Relaxed structures: I-42d CuAlTe2(110) on Fm-3m MgS(100)

3 cells of CuAlTe2(110) on 11 of MgS(100), with [1-10] along [01-3]; the film is strained by +1.5% and −4.7% in the plane and +0.9% along its normal. The learned potential PET-MAD placed the film on the substrate, for up to three pairs of terminations. DFT then relaxed up to 6 Å on each side of the interface, with the rest of the substrate held and the rest of the film rigid, and the same atoms of each slab alone.

The interface (27 Al, 27 Cu, 77 Mg, 77 S and 54 Te atoms), relaxed in r2SCAN+rVV10:
262
Lattice="3.6629 7.3259 0 -14.6518 10.9889 0 0 0 50.4" pbc="T T F"
S -1.833 1.828 7.044
S -5.496 5.491 7.044
S -1.833 5.491 7.044
S 1.83 5.491 7.044
S -9.159 9.153 7.044
S -5.496 9.154 7.044
S -1.833 9.154 7.044
S -12.822 12.816 7.044
S -9.159 12.816 7.044
S -5.496 12.817 7.044
S -9.159 16.479 7.044
Mg -3.666 3.662 7.228
Mg -0.003 3.662 7.228
Mg -7.329 7.325 7.228
Mg -3.666 7.325 7.228
Mg -0.003 7.325 7.228
Mg 3.66 7.325 7.228
Mg -10.992 10.988 7.228
Mg -7.329 10.988 7.228
Mg -3.666 10.988 7.228
Mg -10.992 14.651 7.228
Mg -7.329 14.651 7.228
Mg -1.832 1.831 9.656
S -3.664 3.66 9.736
S -0.001 3.66 9.736
Mg -5.495 5.494 9.656
Mg -1.832 5.494 9.656
Mg 1.831 5.494 9.656
S -7.327 7.323 9.736
S -3.664 7.323 9.736
S -0.001 7.323 9.736
S 3.662 7.323 9.736
Mg -9.158 9.156 9.656
Mg -5.495 9.156 9.656
Mg -1.832 9.156 9.656
S -10.989 10.986 9.736
S -7.327 10.986 9.736
S -3.664 10.986 9.736
Mg -12.82 12.819 9.656
Mg -9.158 12.819 9.656
Mg -5.495 12.819 9.656
S -10.989 14.649 9.736
S -7.327 14.649 9.736
Mg -9.158 16.482 9.656
Mg 0 0 12.3
S -1.831 1.831 12.3
Mg -3.663 3.663 12.3
Mg 0 3.663 12.3
S -5.494 5.494 12.3
S -1.831 5.494 12.3
S 1.832 5.494 12.3
Mg -7.326 7.326 12.3
Mg -3.663 7.326 12.3
Mg 0 7.326 12.3
S -9.157 9.157 12.3
S -5.494 9.157 12.3
S -1.831 9.157 12.3
Mg -10.989 10.989 12.3
Mg -7.326 10.989 12.3
Mg -3.663 10.989 12.3
S -12.82 12.82 12.3
S -9.157 12.82 12.3
S -5.494 12.82 12.3
Mg -10.989 14.652 12.3
Mg -7.326 14.652 12.3
S -9.157 16.483 12.3
S 0 0 14.89
Mg -1.831 1.831 14.89
S -3.663 3.663 14.89
S 0 3.663 14.89
Mg -5.494 5.494 14.89
Mg -1.831 5.494 14.89
Mg 1.832 5.494 14.89
S -7.326 7.326 14.89
S -3.663 7.326 14.89
S 0 7.326 14.89
Mg -9.157 9.157 14.89
Mg -5.494 9.157 14.89
Mg -1.831 9.157 14.89
S -10.989 10.989 14.89
S -7.326 10.989 14.89
S -3.663 10.989 14.89
Mg -12.82 12.82 14.89
Mg -9.157 12.82 14.89
Mg -5.494 12.82 14.89
S -10.989 14.652 14.89
S -7.326 14.652 14.89
Mg -9.157 16.483 14.89
Mg 0 0 17.48
S -1.831 1.831 17.48
Mg -3.663 3.663 17.48
Mg 0 3.663 17.48
S -5.494 5.494 17.48
S -1.831 5.494 17.48
S 1.832 5.494 17.48
Mg -7.326 7.326 17.48
Mg -3.663 7.326 17.48
Mg 0 7.326 17.48
S -9.157 9.157 17.48
S -5.494 9.157 17.48
S -1.831 9.157 17.48
Mg -10.989 10.989 17.48
Mg -7.326 10.989 17.48
Mg -3.663 10.989 17.48
S -12.82 12.82 17.48
S -9.157 12.82 17.48
S -5.494 12.82 17.48
Mg -10.989 14.652 17.48
Mg -7.326 14.652 17.48
S -9.157 16.483 17.48
Mg -1.852 1.828 19.948
Mg -5.462 5.5 19.987
Mg -12.821 12.828 20.044
Mg -9.142 12.831 19.959
S -0.059 3.616 20.078
Mg 1.823 5.472 20.07
S -7.283 7.307 20.061
S -3.673 7.291 20.144
S 3.619 7.342 20.082
S 0.006 7.351 20.087
Mg -9.17 9.152 20.084
Mg -1.818 9.179 20.105
S -10.959 11.02 20.062
S -7.362 11.01 20.09
S -3.614 11.025 20.067
Mg -5.514 12.814 20.095
S -10.936 14.638 20.082
S -7.362 14.625 20.115
S -3.648 3.664 20.16
Mg -1.842 5.457 20.171
Mg -5.49 9.174 20.167
Mg -9.143 16.48 20.166
S 1.795 5.49 22.536
S -12.825 12.824 22.487
Mg -0.086 7.245 22.65
Mg -7.428 7.41 22.588
S -9.176 9.209 22.57
S -1.788 9.245 22.593
Mg -11.049 10.987 22.627
Mg -3.707 10.989 22.633
S -5.501 12.777 22.57
Mg 0.111 3.656 22.731
S -1.817 5.346 22.735
S -5.478 9.186 22.71
Mg -11.05 14.724 22.701
S -9.135 16.484 22.734
Mg -10.928 18.267 22.669
Mg -3.598 7.428 22.779
Mg -7.279 10.936 22.759
Mg -7.236 14.684 22.855
Mg -3.619 3.578 23.064
S -5.664 5.756 23.301
S -9.322 12.874 23.359
S -1.919 1.516 23.522
Al -5.124 6.234 25.608
Te -2.903 7.509 25.597
Al 2.37 8.102 25.721
Te -8.162 10.312 25.746
Al -8.7 12.862 25.67
Te -6.472 14.112 25.675
Te -11.86 16.44 25.728
Te -13.603 12.725 25.771
Te -4.583 3.725 25.884
Cu 0.758 4.11 26.353
Cu -10.283 9.127 26.413
Cu -3.02 9.781 26.515
Te -6.513 7.085 27.757
Cu -1.605 7.388 27.843
Te -1.006 4.89 27.933
Te 0.824 8.271 27.88
Al -6.911 9.657 27.935
Te -4.673 10.999 27.902
Te -10.131 13.358 27.859
Cu -5.224 13.519 27.855
Al -10.583 15.912 27.939
Te -11.988 9.918 28.008
Cu -12.49 12.417 28.009
Al -3.205 3.486 28.077
Cu -5.196 6.717 29.972
Te -2.877 7.826 30.011
Cu 2.162 7.896 30.045
Cu -8.82 12.807 30.014
Te -6.513 13.916 30.02
Te 0.768 1.739 30.081
Te -4.64 4.24 30.128
Al 0.372 4.284 30.08
Te 2.712 5.435 30.124
Al -10.61 9.142 30.083
Te -8.272 10.321 30.088
Al -3.311 10.377 30.064
Cu -3.311 3.665 32.208
Te -1.006 4.761 32.245
Te -6.474 7.286 32.17
Al -1.475 7.306 32.216
Te 0.852 8.507 32.17
Te -11.995 9.645 32.245
Cu -6.974 9.77 32.208
Te -4.669 10.866 32.245
Al -12.464 12.19 32.216
Te -10.136 13.39 32.17
Al -5.138 13.411 32.216
Cu -10.636 15.875 32.208
Te -4.668 4.15 34.322
Te 2.658 5.371 34.322
Te -8.33 10.255 34.322
Te 0.852 1.793 34.397
Cu 0.352 4.276 34.355
Al -5.138 6.695 34.352
Te -2.811 7.898 34.397
Al 2.188 7.916 34.352
Cu -10.636 9.16 34.355
Cu -3.31 10.381 34.355
Al -8.801 12.8 34.352
Te -6.474 14.003 34.397
Al -3.307 3.643 36.512
Te -0.979 4.844 36.466
Te -6.501 7.203 36.541
Cu -1.479 7.328 36.504
Te 0.825 8.424 36.541
Te -11.968 9.727 36.466
Al -6.969 9.748 36.512
Te -4.642 10.948 36.466
Cu -12.468 12.212 36.504
Te -10.164 13.308 36.541
Cu -5.142 13.433 36.504
Al -10.633 15.853 36.512
Al 0.326 4.225 38.637
Te -2.809 7.805 38.615
Al -10.663 9.109 38.637
Al -3.337 10.33 38.637
Te -13.798 12.689 38.615
Te -6.473 13.91 38.615
Te -4.674 4.23 38.705
Te 2.651 5.451 38.705
Cu -5.138 6.741 38.672
Cu 2.188 7.962 38.672
Te -8.337 10.335 38.705
Cu -8.801 12.846 38.672
Te -6.474 7.416 40.749
Te 0.852 8.637 40.749
Te -10.137 13.521 40.749
Te -1.078 4.756 40.767
Al -1.404 7.33 40.807
Te -12.066 9.64 40.767
Te -4.741 10.861 40.767
Al -12.393 12.214 40.807
Al -5.067 13.435 40.807
Cu -3.575 3.885 41.043
Cu -7.239 9.99 41.043
Cu -10.902 16.095 41.043
Al -4.632 6.195 42.133
Al 2.694 7.416 42.133
Al -8.295 12.3 42.133
Cu 0.806 4.068 42.258
Cu -10.183 8.952 42.258
Cu -2.857 10.173 42.258
Te -2.735 7.739 42.989
Te -13.724 12.623 42.989
Te -6.398 13.844 42.989
Te -4.632 4.024 43.372
Te -8.295 10.129 43.372
Te -11.958 16.234 43.372

The strained slab of I-42d CuAlTe2(110) alone (27 Al, 27 Cu and 54 Te atoms), relaxed in r2SCAN+rVV10:
108
Lattice="3.6629 7.3259 0 -14.6518 10.9889 0 0 0 32" pbc="T T F"
Te -2.7 7.862 6.992
Te -13.684 12.758 6.988
Te -6.365 13.968 6.995
Te -4.533 4.116 7.376
Te -8.195 10.221 7.375
Te -11.852 16.335 7.375
Cu 0.816 3.961 8.129
Al -4.53 6.587 8.124
Al 2.812 7.816 8.135
Cu -10.176 8.835 8.133
Cu -2.848 10.052 8.136
Al -8.195 12.691 8.126
Cu -1.809 7.353 9.329
Cu -12.811 12.228 9.327
Cu -5.471 13.454 9.331
Al -3.273 3.549 9.581
Te -1.005 4.879 9.569
Te -6.6 7.089 9.611
Te 0.73 8.312 9.607
Al -6.938 9.652 9.581
Te -11.997 9.758 9.57
Te -4.669 10.98 9.57
Te -10.267 13.19 9.61
Al -10.602 15.754 9.581
Te 0.805 1.705 11.657
Al 0.36 4.265 11.716
Cu -5.156 6.676 11.692
Te -2.855 7.811 11.656
Cu 2.167 7.896 11.691
Al -10.628 9.148 11.716
Al -3.302 10.37 11.716
Cu -8.821 12.781 11.691
Te -6.52 13.915 11.656
Te -4.614 4.199 11.762
Te -8.278 10.303 11.762
Te -11.941 16.407 11.762
Te -6.473 7.256 13.824
Te 0.853 8.477 13.824
Te -10.136 13.361 13.824
Cu -3.31 3.635 13.862
Te -1.006 4.731 13.899
Al -1.475 7.276 13.87
Te -11.995 9.615 13.899
Cu -6.973 9.74 13.862
Te -4.669 10.836 13.899
Al -12.463 12.16 13.87
Al -5.137 13.381 13.87
Cu -10.636 15.845 13.862
Te -4.667 4.12 15.975
Cu 0.353 4.246 16.009
Te 2.659 5.341 15.975
Al -5.137 6.665 16.005
Al 2.189 7.886 16.005
Cu -10.636 9.13 16.009
Te -8.33 10.225 15.975
Cu -3.31 10.351 16.009
Al -8.8 12.77 16.005
Te 0.852 1.763 16.051
Te -2.811 7.868 16.051
Te -6.474 13.973 16.051
Te -0.979 4.814 18.119
Te -11.967 9.698 18.119
Te -4.642 10.919 18.119
Al -3.306 3.613 18.165
Te -6.5 7.173 18.195
Cu -1.479 7.298 18.158
Te 0.826 8.394 18.195
Al -6.969 9.718 18.165
Cu -12.467 12.182 18.158
Te -10.163 13.278 18.195
Cu -5.141 13.403 18.158
Al -10.632 15.823 18.165
Al 0.327 4.195 20.291
Cu -5.137 6.711 20.325
Te -2.809 7.775 20.269
Cu 2.189 7.932 20.325
Al -10.662 9.079 20.291
Al -3.336 10.3 20.291
Te -13.798 12.659 20.269
Cu -8.8 12.816 20.325
Te -6.472 13.88 20.269
Te -4.674 4.2 20.358
Te 2.652 5.421 20.358
Te -8.337 10.305 20.358
Te -1.077 4.726 22.42
Te -6.474 7.386 22.403
Te 0.852 8.608 22.403
Te -12.066 9.61 22.42
Te -4.74 10.831 22.42
Te -10.137 13.491 22.403
Al -1.404 7.3 22.461
Al -12.393 12.184 22.461
Al -5.067 13.405 22.461
Cu -3.575 3.855 22.697
Cu -7.238 9.96 22.697
Cu -10.901 16.065 22.697
Al -4.632 6.165 23.787
Al 2.694 7.386 23.787
Al -8.295 12.27 23.787
Cu 0.807 4.038 23.912
Cu -10.182 8.922 23.912
Cu -2.856 10.143 23.912
Te -2.735 7.709 24.642
Te -13.723 12.593 24.642
Te -6.398 13.814 24.642
Te -4.631 3.994 25.026
Te -8.294 10.099 25.026
Te -11.957 16.204 25.026
